Relaxed surfaces of NbTaK2O6 (Amm2)

Miller indices refer to the conventional cell with roughly a = 8.0 Å, b = 5.7 Å, c = 5.7 Å. A slab's termination, or an adsorbate's site, needn't be the most stable one. Unless it was free, the lattice is the bulk crystal's, which may come from another functional.

A (011) slab (6 K, 3 Nb, 18 O and 3 Ta atoms), relaxed in r2SCAN with the first 10 atoms held:
30
Lattice="4.0176 0 0 0 7.9606 0 0 0 25.6618" pbc="T T F"
K 2.008 1.992 11.798
K 2.008 5.969 11.798
O 3.962 0 11.866
O 3.973 3.98 11.852
Nb 0.057 0 13.744
Ta 0.015 3.98 13.786
O 1.949 3.98 13.85
O 1.934 0 13.861
O 3.954 1.992 13.864
O 3.954 5.968 13.864
K 2.005 2.019 7.616
K 2.005 5.942 7.616
O 3.995 0 7.738
O 3.992 3.98 7.773
Nb 0.033 0 9.542
Ta 4.003 3.98 9.599
O 1.962 0 9.762
O 3.972 1.986 9.784
O 1.972 3.98 9.786
O 3.972 5.974 9.784
K 1.991 1.974 15.843
K 1.991 5.986 15.843
O 3.961 3.98 16
O 3.972 0 16.057
Ta 3.996 3.98 17.819
Nb 0.021 0 17.857
O 1.88 0 18.129
O 3.898 2.005 18.108
O 1.898 3.98 18.055
O 3.898 5.956 18.108

A (100) slab (8 K, 4 Nb, 24 O and 4 Ta atoms), relaxed in r2SCAN with the first 16 atoms held:
40
Lattice="5.6755 0 0 0 5.688 0 0 0 31.4819" pbc="T T F"
Nb 0 0.093 13.749
O 1.409 1.339 13.749
O 4.267 1.339 13.749
Nb 2.838 2.937 13.749
O 1.429 4.183 13.749
O 4.247 4.183 13.749
K 2.838 0.005 15.741
K 0 2.849 15.741
O 2.838 2.767 15.741
O 0 5.611 15.741
Ta 0 0.033 17.729
O 1.411 1.358 17.729
O 4.264 1.358 17.729
Ta 2.838 2.877 17.729
O 1.427 4.202 17.729
O 4.249 4.202 17.729
K 0 2.778 7.619
O 2.838 2.772 7.719
Ta 2.838 2.793 9.496
O 1.362 1.335 9.623
O 4.313 1.335 9.623
O 1.365 4.223 9.617
O 4.311 4.223 9.617
Ta 0 5.633 9.894
K 0 2.822 11.722
O 0 5.613 11.73
K 2.838 5.671 11.694
O 2.838 2.767 11.787
O 2.838 2.775 19.737
O 0 5.614 19.695
K 0 2.833 19.781
K 2.838 5.667 19.754
Nb 2.838 2.844 21.582
O 1.481 1.332 21.882
O 4.195 1.332 21.882
O 1.478 4.12 21.867
O 4.198 4.12 21.867
Nb 0 0.044 21.986
O 0 5.576 23.746
K 2.838 5.608 23.836
